Relaxed structures from a DFT study of C on Si's site near the interface of SiO2 on the polar faces of 4H-SiC

They can include metastable forms and reference structures, such as a clean host or a free molecule. Learned potentials proposed many of the starting structures, and made any amorphous part.

A periodic cell (C92H8O63Si119, charge +1, net moment 1 μB), relaxed in r2SCAN:
282
Lattice="11.0972 0 0 -0.4268 11.089 0 -0.8096 0.6209 25.9901" pbc="T T T"
O 8.535 6.735 0.333
C 4.141 4.66 0.511
C 9.517 5.782 0.486
C 4.962 1.652 0.635
C 3.2 7.624 0.64
C 7.985 1.034 0.734
C 1.099 5.225 0.737
C 2.326 10.548 0.745
C 10.852 0.054 0.758
C 1.939 2.348 0.752
C 10.094 2.964 0.797
C 7.11 3.911 0.761
C 6.271 6.992 0.767
C 0.19 8.249 0.783
C 8.164 8.939 0.773
C 5.29 9.847 0.784
Si 3.671 2.906 1.233
Si 2.837 5.848 1.186
Si 6.623 2.188 1.339
Si 5.828 5.178 1.291
C 7.692 7.501 1.31
Si 4.881 8.127 1.348
Si 1.911 8.813 1.339
Si 7.004 10.342 1.285
Si 1.473 0.632 1.373
Si 0.676 3.523 1.401
Si 8.843 4.223 1.363
Si -0.087 6.523 1.393
Si 9.955 9.438 1.372
Si 4.032 11.065 1.355
Si 9.665 1.307 1.502
C 7.88 7.328 2.95
C 2.781 5.839 3.125
C 6.616 2.155 3.22
C 3.645 2.898 3.156
C 8.777 4.345 3.22
C 5.752 5.113 3.173
C -0.198 6.547 3.233
C 4.882 8.083 3.215
C 1.916 8.801 3.22
C 10.014 9.515 3.239
C 7.038 10.325 3.186
C 4.043 11.043 3.232
C 1.484 0.658 3.251
C 9.622 1.372 3.329
C 0.653 3.588 3.265
Si 5.332 3.39 3.831
Si 2.37 4.12 3.823
Si 7.469 5.606 3.752
Si 4.474 6.345 3.816
Si 1.52 7.069 3.837
Si 9.584 7.79 3.785
Si 6.608 8.571 3.773
Si 6.176 0.437 3.858
Si 3.197 1.18 3.852
Si 0.23 1.88 3.922
Si 8.32 2.625 3.875
Si 10.477 4.827 3.872
Si 3.615 9.316 3.863
Si 0.631 10.019 3.87
Si 8.737 10.742 3.892
C 6.182 0.416 5.744
C 5.333 3.381 5.727
C 2.363 4.122 5.728
C 10.465 4.842 5.744
C 7.469 5.61 5.67
C 4.47 6.342 5.712
C 1.506 7.069 5.727
C 9.585 7.792 5.695
C 6.618 8.552 5.684
C 3.198 1.172 5.752
C 0.217 1.89 5.789
C 8.314 2.631 5.752
C 3.621 9.304 5.75
C 0.634 10.023 5.76
C 8.738 10.75 5.765
Si 8.745 4.365 6.341
Si 5.756 5.114 6.33
Si -0.208 6.574 6.341
Si 7.883 7.322 6.33
Si 4.905 8.064 6.349
Si 1.496 0.662 6.4
Si 9.594 1.392 6.378
Si 6.603 2.137 6.37
Si 3.632 2.89 6.382
Si 0.658 3.623 6.373
Si 2.779 5.841 6.372
Si 1.921 8.794 6.381
Si 10.02 9.518 6.37
Si 7.03 10.27 6.375
Si 4.05 11.025 6.388
C 9.588 1.389 8.247
C 6.595 2.126 8.249
C 0.657 3.628 8.249
C 8.742 4.361 8.222
C 5.747 5.113 8.218
C -0.203 6.584 8.221
C 7.876 7.331 8.209
C 4.904 8.065 8.246
C 1.492 0.668 8.285
C 3.628 2.885 8.277
C 2.774 5.843 8.267
C 1.92 8.796 8.269
C 10.022 9.527 8.258
C 7.025 10.274 8.268
C 4.047 11.021 8.281
Si 10.05 3.107 8.841
Si 7.007 3.858 8.827
Si 9.175 6.114 8.812
Si 7.886 0.913 8.909
Si 4.896 1.651 8.938
Si 1.923 2.4 8.922
Si 4.051 4.609 8.907
Si 1.065 5.348 8.9
Si 6.181 6.831 8.875
Si 3.205 7.566 8.909
Si 0.21 8.298 8.892
Si 8.309 9.042 8.891
Si 5.322 9.782 8.916
Si 2.345 10.521 8.915
Si -0.652 11.261 8.899
C 10.06 3.095 10.703
C 6.995 3.849 10.678
C 9.171 6.12 10.662
C 7.887 0.921 10.819
C 1.917 2.409 10.826
C 4.05 4.61 10.815
C 1.061 5.344 10.81
C 6.177 6.83 10.774
C 3.204 7.568 10.815
C 0.203 8.295 10.782
C 8.304 9.045 10.788
C 5.319 9.784 10.821
C 2.337 10.524 10.801
C -0.659 11.272 10.79
C 4.89 1.65 10.865
Si 8.739 4.358 11.102
Si 1.48 0.675 11.414
Si 5.78 5.094 11.39
Si -0.25 6.562 11.397
Si 7.89 7.3 11.388
Si 1.905 8.799 11.422
Si 10.021 9.542 11.397
Si 7.027 10.28 11.445
Si 9.595 1.425 11.453
Si 6.615 2.165 11.452
Si 3.61 2.902 11.504
Si 0.612 3.623 11.458
Si 2.774 5.844 11.455
Si 4.911 8.06 11.466
Si 4.03 10.998 11.486
C 8.748 4.338 12.826
C 1.483 0.676 13.27
C 5.824 5.08 13.27
C -0.278 6.533 13.297
C 7.908 7.27 13.284
C 1.885 8.795 13.295
C 10.023 9.557 13.265
C 7.026 10.281 13.335
C 9.592 1.451 13.43
C 6.628 2.177 13.383
C 0.572 3.624 13.411
C 2.791 5.857 13.36
C 4.926 8.053 13.41
C 4.025 10.979 13.408
C 3.59 2.919 13.468
Si 7.643 5.438 13.805
Si 8.362 2.879 13.887
Si 10.202 4.793 13.858
Si 4.561 6.297 13.932
Si 1.427 7.071 13.902
Si 9.603 7.815 13.854
Si 0.623 10.044 13.895
Si 8.736 10.777 13.939
Si 6.172 0.432 13.979
Si 3.166 1.145 13.979
Si 0.231 1.872 14.003
Si 5.355 3.413 13.971
Si 6.669 8.527 13.974
Si 3.561 9.214 14.044
Si 2.252 4.195 14.053
C 8.725 4.408 15.153
H 1.265 7.143 15.349
O 9.545 7.947 15.484
O 0.67 10.209 15.541
O 6.043 0.464 15.594
O 2.952 1.021 15.61
O 5.519 3.624 15.601
O 4.796 6.158 15.56
O 6.998 8.564 15.605
O 8.743 10.52 15.57
O 0.428 1.656 15.664
O 1.991 4.481 15.668
O 3.326 8.94 15.66
Si 8.497 9.008 16.144
Si 1.525 0.538 16.243
H 8.705 4.449 16.24
Si 5.187 4.909 16.534
H 10.378 1.754 17.114
Si 2.397 5.128 17.111
O 2.448 6.745 17.099
Si 3.073 8.246 17.125
Si 6.196 0.769 17.164
O 7.417 1.813 17.336
O 3.877 4.556 17.415
O 6.275 5.282 17.664
O 8.773 8.954 17.71
O 4.855 1.463 17.782
O 4.532 8.193 17.804
O 1.198 11.488 17.848
O 6.07 10.419 17.863
O 9.984 1.517 17.965
O 2.07 9.095 18.076
O 1.494 4.59 18.341
Si 8.583 2.156 18.404
O 8.727 3.773 18.562
Si 5.582 9.078 18.64
O 8.962 6.479 18.724
Si 8.394 7.985 18.947
O 6.781 8.069 19.032
Si 1.469 10.311 18.965
Si 4.544 2.234 19.184
Si 5.882 5.048 19.262
O 2.992 2.657 19.362
O 5.501 3.49 19.431
Si 8.701 5.082 19.521
Si 1.853 3.746 19.694
H 4.821 5.937 19.725
O 0.084 9.985 19.73
O 8.13 1.436 19.786
O 4.879 9.57 19.997
O 0.504 3.012 20.22
O 7.22 5.253 20.153
O 2.517 10.664 20.171
O 4.96 1.178 20.331
O 9.033 8.586 20.292
O 9.781 4.874 20.705
Si 4.064 10.769 20.684
O 2.326 4.749 20.915
Si 10.069 9.678 20.864
Si 8.645 1.155 21.284
Si -0.542 3.59 21.33
O 9.24 10.987 21.331
O 9.482 2.47 21.744
O 0.784 6.645 21.947
O 7.342 0.907 22.233
O -0.348 9.017 22.185
O 4.507 10.656 22.244
Si 1.555 5.252 22.261
O 0.379 4.146 22.571
Si 0.04 7.665 22.953
Si 5.611 11.511 23.081
O 2.527 5.55 23.534
O 9.784 6.998 23.639
O 5.227 1.581 23.834
O 1.116 7.947 24.138
O 4.107 3.722 24.213
O 8.789 4.517 24.227
O 6.7 8.244 24.203
O 9.768 2.017 24.31
O 3.954 8.178 24.307
O 2.411 10.12 24.331
O 6.14 10.653 24.343
O 0.001 11.22 24.33
O 2.625 1.591 24.369
O 5.115 6.011 24.37
O 8.688 10.35 24.408
Si 3.697 5.202 24.608
Si 4.079 2.223 24.737
Si 9.558 5.872 24.787
Si 5.365 7.547 24.838
Si 2.457 8.57 24.785
Si 7.28 9.646 24.858
Si 1.507 11.318 24.89
Si 9.635 11.609 24.888
Si 8.818 3.099 25.062
O 7.457 2.134 25.336
O 0.002 5.57 25.317
H 1.03 2.998 25.649
H 6.311 4.511 25.657
H -0.63 8.851 25.678
H 4.46 10.467 25.682

A periodic cell (C92H8O63Si119, charge +2), relaxed in r2SCAN:
282
Lattice="11.0972 0 0 -0.4268 11.089 0 -0.8096 0.6209 25.9901" pbc="T T T"
O 8.528 6.737 0.329
C 4.139 4.66 0.508
C 9.516 5.785 0.487
C 4.96 1.652 0.632
C 3.198 7.625 0.637
C 7.988 1.036 0.725
C 1.939 2.349 0.748
C 1.098 5.225 0.731
C 2.326 10.548 0.741
C 10.852 0.055 0.755
C 10.093 2.964 0.795
C 7.109 3.91 0.758
C 6.269 6.994 0.765
C 0.191 8.252 0.781
C 8.164 8.939 0.769
C 5.288 9.847 0.781
Si 3.669 2.909 1.226
Si 2.835 5.851 1.179
Si 6.618 2.189 1.333
Si 5.826 5.181 1.284
C 7.692 7.498 1.301
Si 4.879 8.127 1.342
Si 1.911 8.815 1.333
Si 7.002 10.343 1.278
Si 4.03 11.066 1.349
Si 1.472 0.633 1.367
Si 0.673 3.524 1.395
Si 8.843 4.227 1.355
Si -0.09 6.525 1.385
Si 9.954 9.44 1.366
Si 9.666 1.309 1.498
C 7.881 7.328 2.948
C 2.78 5.838 3.122
C 1.484 0.658 3.248
C 6.617 2.153 3.216
C 3.644 2.898 3.154
C 8.777 4.345 3.217
C 5.752 5.113 3.169
C -0.196 6.547 3.229
C 4.882 8.084 3.213
C 1.917 8.801 3.218
C 10.014 9.515 3.237
C 7.039 10.325 3.181
C 4.043 11.043 3.229
C 9.622 1.372 3.327
C 0.653 3.587 3.262
Si 7.469 5.607 3.746
Si 3.196 1.181 3.848
Si 5.331 3.391 3.825
Si 2.368 4.122 3.818
Si 4.473 6.346 3.811
Si 1.52 7.07 3.832
Si 9.583 7.79 3.78
Si 6.608 8.571 3.767
Si 6.174 0.437 3.853
Si 0.229 1.881 3.917
Si 8.32 2.627 3.87
Si 10.476 4.829 3.865
Si 3.615 9.317 3.859
Si 0.63 10.02 3.865
Si 8.736 10.743 3.887
C 6.183 0.415 5.742
C 3.198 1.171 5.75
C 8.314 2.63 5.749
C 5.333 3.38 5.724
C 2.364 4.122 5.726
C 10.466 4.842 5.742
C 7.47 5.61 5.667
C 4.471 6.341 5.709
C 1.507 7.069 5.725
C 9.586 7.791 5.692
C 6.618 8.552 5.681
C 3.622 9.304 5.749
C 0.218 1.889 5.788
C 0.635 10.023 5.758
C 8.738 10.749 5.763
Si 8.746 4.364 6.336
Si 5.758 5.113 6.326
Si -0.205 6.573 6.338
Si 7.885 7.321 6.326
Si 4.907 8.063 6.346
Si 1.498 0.661 6.397
Si 9.595 1.391 6.375
Si 6.604 2.135 6.366
Si 3.633 2.889 6.378
Si 0.659 3.621 6.37
Si 2.781 5.84 6.369
Si 1.922 8.793 6.378
Si 10.022 9.517 6.366
Si 7.032 10.268 6.372
Si 4.051 11.024 6.385
C 9.588 1.389 8.247
C 6.594 2.125 8.248
C 0.657 3.628 8.248
C 8.742 4.361 8.22
C 5.747 5.114 8.216
C -0.202 6.584 8.22
C 7.876 7.331 8.207
C 4.904 8.065 8.245
C 1.493 0.668 8.284
C 3.629 2.885 8.276
C 2.774 5.844 8.265
C 1.921 8.796 8.268
C 10.022 9.527 8.257
C 7.025 10.274 8.267
C 4.048 11.021 8.28
Si 10.051 3.105 8.842
Si 7.008 3.856 8.825
Si 9.177 6.113 8.811
Si 7.887 0.911 8.909
Si 4.898 1.649 8.939
Si 1.925 2.398 8.923
Si 4.053 4.607 8.907
Si 1.068 5.347 8.901
Si 6.183 6.83 8.874
Si 3.207 7.565 8.909
Si 0.213 8.297 8.892
Si 8.31 9.041 8.891
Si 5.324 9.78 8.917
Si 2.347 10.519 8.915
Si -0.649 11.259 8.899
C 10.061 3.094 10.706
C 6.993 3.849 10.677
C 9.171 6.122 10.661
C 7.887 0.921 10.819
C 1.917 2.41 10.826
C 4.05 4.61 10.815
C 1.061 5.345 10.811
C 6.176 6.831 10.772
C 3.205 7.569 10.815
C 0.203 8.295 10.782
C 8.304 9.045 10.787
C 5.319 9.784 10.821
C 2.337 10.524 10.801
C -0.659 11.273 10.79
C 4.889 1.651 10.866
Si 8.733 4.363 11.104
Si 1.478 0.678 11.418
Si 5.778 5.097 11.393
Si -0.252 6.565 11.401
Si 7.887 7.303 11.391
Si 1.903 8.802 11.426
Si 10.019 9.545 11.402
Si 7.025 10.282 11.45
Si 9.592 1.427 11.461
Si 6.613 2.167 11.458
Si 3.608 2.905 11.511
Si 0.61 3.627 11.465
Si 2.772 5.847 11.46
Si 4.909 8.063 11.472
Si 4.028 11 11.492
C 8.755 4.332 12.827
C 1.485 0.675 13.271
C 5.828 5.077 13.269
C -0.277 6.532 13.299
C 7.911 7.267 13.283
C 1.886 8.794 13.297
C 10.024 9.556 13.267
C 7.027 10.279 13.336
C 9.594 1.449 13.432
C 6.629 2.176 13.385
C 0.575 3.623 13.412
C 2.793 5.856 13.362
C 4.929 8.052 13.41
C 4.026 10.977 13.409
C 3.591 2.919 13.47
Si 7.644 5.438 13.811
Si 8.361 2.88 13.896
Si 10.202 4.795 13.866
Si 4.562 6.297 13.94
Si 1.426 7.073 13.911
Si 9.602 7.816 13.861
Si 0.622 10.046 13.902
Si 8.735 10.776 13.948
Si 6.17 0.432 13.989
Si 3.166 1.146 13.987
Si 0.232 1.873 14.013
Si 5.355 3.414 13.98
Si 6.669 8.527 13.981
Si 2.251 4.198 14.064
Si 3.56 9.214 14.054
C 8.723 4.411 15.156
H 1.263 7.143 15.356
O 9.545 7.947 15.487
O 0.669 10.211 15.544
O 6.04 0.464 15.598
O 2.953 1.019 15.614
O 5.524 3.628 15.604
O 4.803 6.158 15.562
O 7 8.562 15.607
O 8.743 10.517 15.574
O 0.433 1.658 15.667
O 1.983 4.485 15.671
O 3.323 8.936 15.662
H 8.701 4.452 16.243
Si 8.497 9.007 16.156
Si 1.526 0.539 16.255
Si 5.188 4.91 16.545
H 10.392 1.777 17.142
Si 2.393 5.129 17.12
O 2.447 6.744 17.097
Si 3.073 8.245 17.136
Si 6.2 0.766 17.173
O 7.424 1.808 17.33
O 3.874 4.553 17.411
O 6.274 5.285 17.671
O 8.774 8.953 17.718
O 4.86 1.46 17.788
O 4.534 8.19 17.804
O 6.075 10.412 17.86
O 1.199 11.489 17.855
O 9.985 1.513 17.978
O 2.07 9.098 18.077
O 1.491 4.586 18.345
Si 8.582 2.156 18.409
O 8.725 3.775 18.554
Si 5.583 9.075 18.645
O 8.963 6.477 18.722
Si 8.395 7.981 18.955
O 6.782 8.065 19.034
Si 1.468 10.31 18.975
Si 4.547 2.232 19.191
Si 5.887 5.047 19.273
O 2.995 2.657 19.361
O 5.506 3.487 19.429
Si 8.706 5.08 19.52
Si 1.853 3.742 19.699
H 4.822 5.933 19.735
O 0.08 9.982 19.729
O 8.12 1.439 19.788
O 4.877 9.57 19.997
O 0.508 3.004 20.225
O 7.227 5.251 20.158
O 2.515 10.662 20.178
O 4.959 1.177 20.338
O 9.032 8.581 20.299
O 9.789 4.87 20.699
Si 4.062 10.767 20.689
O 2.325 4.749 20.917
Si 10.067 9.679 20.867
Si 8.642 1.156 21.284
Si -0.54 3.586 21.331
O 9.236 10.989 21.328
O 9.479 2.471 21.745
O 0.781 6.647 21.947
O 7.342 0.906 22.237
O -0.348 9.023 22.189
O 4.507 10.651 22.249
Si 1.551 5.253 22.259
O 0.378 4.146 22.573
Si 0.038 7.668 22.95
Si 5.611 11.509 23.08
O 2.524 5.554 23.534
O 9.782 7.003 23.64
O 5.227 1.58 23.834
O 1.112 7.948 24.14
O 4.107 3.723 24.211
O 8.785 4.52 24.228
O 6.699 8.244 24.198
O 9.765 2.016 24.308
O 3.953 8.176 24.305
O 2.414 10.121 24.33
O 6.14 10.656 24.348
O 0.001 11.219 24.328
O 2.622 1.593 24.368
O 5.116 6.009 24.37
O 8.689 10.348 24.406
Si 3.696 5.204 24.599
Si 4.078 2.223 24.73
Si 9.553 5.877 24.784
Si 5.366 7.547 24.831
Si 2.456 8.57 24.777
Si 7.28 9.645 24.851
Si 1.507 11.318 24.882
Si 9.634 11.608 24.881
Si 8.818 3.101 25.056
O 7.455 2.134 25.336
O -0.001 5.569 25.317
H 1.03 2.999 25.644
H 6.309 4.51 25.653
H -0.628 8.853 25.675
H 4.459 10.466 25.679

A periodic cell (C92H8O63Si119, charge +2), relaxed in r2SCAN:
282
Lattice="11.0972 0 0 -0.4268 11.089 0 -0.8096 0.6209 25.9901" pbc="T T T"
O 9.643 5.678 0.362
C 4.083 4.574 0.458
C 5.922 6.782 0.542
C 4.97 1.626 0.635
C 3.154 7.611 0.599
C 7.997 1.027 0.738
C 1.927 2.342 0.746
C 7.115 3.913 0.693
C 1.082 5.236 0.741
C 2.337 10.533 0.739
C 10.889 0.089 0.757
C 10.084 2.982 0.783
C 0.17 8.241 0.755
C 8.323 9.017 0.837
C 5.335 9.798 0.768
C 7.092 7.122 1.07
Si 3.652 2.858 1.234
Si 2.821 5.824 1.168
Si 6.638 2.169 1.334
Si 8.838 4.25 1.292
Si 5.723 5.008 1.261
Si -0.124 6.524 1.344
Si 4.794 8.117 1.323
Si 1.899 8.8 1.329
Si 7.042 10.345 1.311
Si 1.497 0.639 1.38
Si 0.674 3.526 1.406
Si 10.05 9.499 1.406
Si 4.057 11.034 1.358
Si 9.677 1.321 1.508
C 7.938 7.799 1.739
C 3.661 2.905 3.148
C 8.793 4.418 3.144
C 5.774 5.132 3.134
C 2.796 5.84 3.103
C 6.631 2.178 3.207
C -0.217 6.565 3.188
C 7.967 7.455 3.23
C 4.92 8.076 3.186
C 1.934 8.805 3.207
C 7.058 10.347 3.202
C 4.067 11.043 3.228
C 1.51 0.675 3.251
C 9.639 1.398 3.326
C 0.662 3.602 3.259
C 10.059 9.546 3.264
Si 5.349 3.403 3.835
Si 2.383 4.125 3.824
Si 7.493 5.651 3.782
Si 4.484 6.352 3.812
Si 1.532 7.071 3.815
Si 6.196 0.458 3.867
Si 3.221 1.187 3.861
Si 0.25 1.895 3.931
Si 8.336 2.658 3.854
Si 10.492 4.849 3.865
Si 9.669 7.841 3.907
Si 6.609 8.629 3.867
Si 3.636 9.315 3.862
Si 0.669 10.044 3.892
Si 8.761 10.768 3.915
C 6.198 0.441 5.745
C 8.331 2.663 5.73
C 5.346 3.403 5.721
C 2.376 4.135 5.72
C 10.474 4.865 5.733
C 7.481 5.631 5.677
C 4.486 6.357 5.703
C 1.514 7.078 5.708
C 6.613 8.589 5.737
C 3.637 9.314 5.744
C 3.217 1.187 5.751
C 0.233 1.906 5.789
C 9.63 7.823 5.764
C 0.658 10.044 5.771
C 8.754 10.769 5.779
Si 5.766 5.133 6.343
Si 1.516 0.683 6.414
Si 9.608 1.416 6.386
Si 6.618 2.162 6.372
Si 3.646 2.907 6.388
Si 0.67 3.64 6.379
Si 8.758 4.388 6.352
Si 2.792 5.854 6.373
Si -0.183 6.587 6.374
Si 7.898 7.35 6.357
Si 4.91 8.08 6.378
Si 1.935 8.806 6.387
Si 10.047 9.551 6.411
Si 7.042 10.302 6.409
Si 4.066 11.04 6.396
C 9.597 1.41 8.248
C 6.609 2.145 8.246
C 0.668 3.644 8.247
C 8.754 4.378 8.222
C 5.758 5.13 8.221
C -0.185 6.593 8.237
C 7.888 7.348 8.223
C 1.504 0.685 8.289
C 3.641 2.901 8.275
C 2.784 5.857 8.264
C 4.909 8.077 8.26
C 1.932 8.806 8.268
C 10.036 9.551 8.28
C 7.036 10.297 8.286
C 4.059 11.033 8.281
Si 10.06 3.125 8.85
Si 7.017 3.876 8.835
Si 9.186 6.129 8.827
Si 7.896 0.936 8.923
Si 4.908 1.666 8.943
Si 1.934 2.416 8.929
Si 4.061 4.624 8.915
Si 1.078 5.359 8.914
Si 6.189 6.846 8.891
Si 3.212 7.578 8.922
Si 0.222 8.314 8.907
Si 8.319 9.062 8.91
Si 5.33 9.798 8.931
Si 2.354 10.535 8.921
Si -0.642 11.284 8.915
C 10.066 3.11 10.706
C 7.002 3.862 10.682
C 9.179 6.132 10.671
C 7.894 0.936 10.826
C 1.924 2.422 10.828
C 4.057 4.622 10.818
C 1.07 5.354 10.816
C 6.184 6.842 10.783
C 3.21 7.579 10.821
C 0.21 8.307 10.79
C 8.311 9.058 10.798
C 5.325 9.795 10.829
C 2.342 10.535 10.802
C -0.653 11.289 10.799
C 4.898 1.662 10.865
Si 8.748 4.368 11.112
Si 1.488 0.687 11.42
Si 5.788 5.105 11.399
Si -0.241 6.572 11.405
Si 7.898 7.311 11.399
Si 1.912 8.81 11.429
Si 10.029 9.555 11.406
Si 9.601 1.439 11.463
Si 6.621 2.177 11.46
Si 3.617 2.912 11.508
Si 0.619 3.633 11.463
Si 2.781 5.854 11.462
Si 4.917 8.07 11.476
Si 7.034 10.293 11.455
Si 4.035 11.009 11.49
C 8.748 4.349 12.834
C 1.485 0.686 13.275
C 5.826 5.089 13.279
C -0.275 6.542 13.302
C 7.911 7.28 13.291
C 1.887 8.804 13.299
C 10.025 9.568 13.272
C 7.027 10.291 13.343
C 9.593 1.462 13.437
C 6.629 2.186 13.39
C 0.573 3.632 13.411
C 2.793 5.865 13.364
C 4.928 8.061 13.417
C 4.024 10.988 13.408
C 3.592 2.927 13.468
Si 7.647 5.447 13.813
Si 8.365 2.888 13.894
Si 10.206 4.801 13.863
Si 4.561 6.304 13.939
Si 1.431 7.08 13.905
Si 9.607 7.824 13.859
Si 0.626 10.053 13.897
Si 8.738 10.786 13.947
Si 6.168 0.44 13.98
Si 3.167 1.154 13.983
Si 0.232 1.881 14.008
Si 5.355 3.42 13.975
Si 2.253 4.201 14.049
Si 6.671 8.535 13.978
Si 3.562 9.221 14.048
C 8.731 4.415 15.161
H 1.267 7.153 15.351
O 9.549 7.956 15.489
O 0.673 10.214 15.543
O 6.01 0.467 15.594
O 2.949 1.033 15.617
O 5.507 3.624 15.609
O 4.782 6.159 15.57
O 6.997 8.569 15.611
O 8.743 10.527 15.579
O 0.42 1.66 15.671
O 1.984 4.479 15.662
O 3.324 8.938 15.664
Si 8.496 9.013 16.147
Si 1.521 0.546 16.244
H 8.713 4.456 16.247
Si 5.167 4.906 16.54
H 10.345 1.715 17.134
Si 2.378 5.121 17.106
O 2.425 6.736 17.108
Si 3.054 8.236 17.121
Si 6.164 0.754 17.163
O 7.378 1.806 17.334
O 3.856 4.55 17.423
O 6.248 5.274 17.68
O 8.763 8.944 17.717
O 4.827 1.427 17.813
O 4.505 8.178 17.817
O 6.057 10.401 17.847
O 1.18 11.487 17.852
O 9.943 1.484 17.983
O 2.046 9.085 18.068
O 1.459 4.568 18.324
Si 8.54 2.127 18.406
O 8.685 3.742 18.582
Si 5.566 9.068 18.63
O 8.928 6.452 18.717
Si 8.371 7.962 18.935
O 6.761 8.057 19.033
Si 1.447 10.299 18.954
Si 4.51 2.218 19.201
Si 5.84 5.036 19.27
O 2.953 2.636 19.367
O 5.462 3.477 19.444
Si 8.652 5.063 19.518
Si 1.799 3.715 19.669
H 4.779 5.924 19.738
O 0.065 9.967 19.73
O 8.069 1.394 19.783
O 4.88 9.578 19.993
O 0.447 2.981 20.198
O 7.178 5.244 20.165
O 2.492 10.638 20.172
O 9.015 8.546 20.291
O 4.911 1.18 20.374
O 9.728 4.851 20.71
Si 4.035 10.754 20.678
Si 10.04 9.654 20.844
O 2.247 4.721 20.905
Si 8.597 1.11 21.27
Si -0.608 3.546 21.301
O 9.206 10.956 21.323
O 9.416 2.435 21.737
O 0.69 6.593 21.971
Si 1.464 5.192 22.242
O -0.396 9 22.189
O 4.469 10.606 22.247
O 7.32 0.838 22.258
O 0.297 4.089 22.567
Si -0.009 7.656 22.951
Si 5.602 11.402 23.088
O 2.435 5.446 23.53
O 9.732 7.027 23.718
O 5.252 1.431 23.942
O 1.09 7.93 24.117
O 4.137 3.635 24.167
O 5.036 5.918 24.164
O 3.921 8.164 24.182
O 9.775 2.019 24.3
O 8.73 4.537 24.271
O 2.406 10.109 24.317
O 6.14 10.446 24.294
O -0.003 11.2 24.326
O 2.617 1.573 24.37
O 6.775 8.059 24.418
O 8.689 10.336 24.435
Si 3.644 5.094 24.533
Si 5.278 7.425 24.646
Si 4.088 2.155 24.745
Si 2.433 8.557 24.739
Si 9.581 5.831 24.781
Si 7.327 9.569 24.911
Si 1.502 11.302 24.884
Si 9.641 11.609 24.886
Si 8.813 3.078 25.059
O 7.473 2.098 25.331
O 0.005 5.562 25.31
H 1.027 2.988 25.643
H 6.275 4.465 25.59
H -0.63 8.907 25.652
H 4.496 10.46 25.667
